Relaxed surfaces of Mg6TiO8 (P4332)

Miller indices refer to the conventional cell with roughly a = 8.4 Å. A slab's termination, or an adsorbate's site, needn't be the most stable one. Unless it was free, the lattice is the bulk crystal's, which may come from another functional.

A (100) slab (48 Mg, 64 O and 8 Ti atoms), relaxed in r2SCAN:
120
Lattice="8.3906 0 0 0 8.3906 0 0 0 29.6241" pbc="T T F"
O 1.065 7.521 7.173
O 1.178 2.957 7.412
O 5.075 3.118 7.407
Mg 5.297 5.142 7.386
O 5.25 7.373 7.404
O 7.466 0.928 7.547
O 3.042 0.991 7.511
Mg 5.343 1.128 7.461
Mg 3.146 3.143 7.49
Mg 1.03 5.238 7.487
O 3.078 5.271 7.473
Mg 3.129 7.327 7.497
Mg 7.372 7.348 7.531
Ti 0.973 1.057 7.606
O 7.407 5.388 7.604
O 5.36 5.21 9.414
Mg 3.169 1.019 9.537
O 1.014 1.139 9.468
O 5.273 1.069 9.548
Mg 5.252 3.159 9.492
O 0.944 5.124 9.519
Ti 7.325 5.241 9.547
Mg 5.246 7.305 9.55
Mg 7.32 1.042 9.609
Mg 1.021 3.153 9.562
O 3.148 3.162 9.608
Mg 3.15 5.251 9.56
O 7.227 7.242 9.624
O 7.307 3.248 9.692
O 3.265 7.303 9.656
O 3.105 0.936 11.527
Mg 1.047 5.282 11.625
O 7.462 5.287 11.559
O 3.028 5.359 11.612
Mg 1.07 1.039 11.716
Mg 5.208 1.05 11.697
O 7.37 1.024 11.651
O 1.072 3.115 11.689
Mg 3.158 3.148 11.669
Mg 7.303 3.189 11.667
Ti 3.155 7.339 11.659
Mg 7.337 7.325 11.66
O 5.128 7.461 11.702
O 5.2 3.028 11.784
O 1.163 7.387 11.787
O 7.229 3.191 13.646
O 3.191 7.223 13.645
O 3.255 3.268 13.718
Mg 3.174 5.245 13.731
O 7.315 7.317 13.741
Mg 7.34 1.079 13.798
O 5.362 1.159 13.806
Mg 1.045 3.143 13.773
Ti 5.243 3.148 13.756
O 1.025 5.22 13.787
Mg 7.334 5.238 13.756
Mg 5.235 7.342 13.755
Mg 1.079 7.367 13.764
O 0.928 1.093 13.872
O 5.286 5.134 13.883
O 1.091 7.452 15.741
O 1.167 3.037 15.818
Mg 3.144 3.116 15.827
O 5.123 3.103 15.753
O 5.221 7.365 15.837
O 7.451 0.928 15.907
Ti 1.048 1.047 15.869
Mg 5.24 1.053 15.851
Mg 1.04 5.243 15.869
Mg 5.275 5.219 15.86
O 3.12 5.269 15.883
Mg 3.138 7.348 15.868
Mg 7.37 7.341 15.893
O 3.034 1.004 15.978
O 7.386 5.363 15.979
O 1.005 1.167 17.84
O 5.358 5.199 17.838
O 5.268 1.08 17.935
Mg 1.013 3.145 17.927
Mg 5.265 3.157 17.908
O 0.932 5.125 17.922
Mg 3.108 1.007 17.957
Mg 7.353 1.048 17.955
O 3.175 3.171 17.973
Ti 7.35 5.247 17.965
Mg 3.141 5.26 17.964
O 7.223 7.227 18.012
Mg 5.242 7.304 17.999
O 7.3 3.259 18.097
O 3.267 7.299 18.065
O 3.112 0.947 19.932
O 7.344 1.034 20.016
Mg 3.125 3.153 20.015
O 3.032 5.344 20
O 7.46 5.283 19.968
Mg 1.057 1.036 20.132
Mg 5.217 1.042 20.062
O 1.077 3.126 20.076
Mg 7.364 3.176 20.087
Mg 1.051 5.281 20.074
Ti 3.129 7.345 20.077
Mg 7.345 7.335 20.064
O 5.139 7.461 20.106
O 5.209 3.057 20.156
O 1.164 7.376 20.21
Ti 5.168 3.139 22.018
O 3.212 7.198 22.021
Mg 7.342 1.052 22.134
O 7.237 3.204 22.113
O 3.271 3.267 22.077
Mg 3.177 5.237 22.093
Mg 7.325 5.258 22.127
Mg 5.226 7.348 22.137
O 0.879 1.077 22.217
O 5.373 1.238 22.212
Mg 1.148 3.067 22.163
O 1.055 5.213 22.22
O 7.273 7.315 22.151
Mg 1.101 7.444 22.238
O 5.26 5.065 22.451
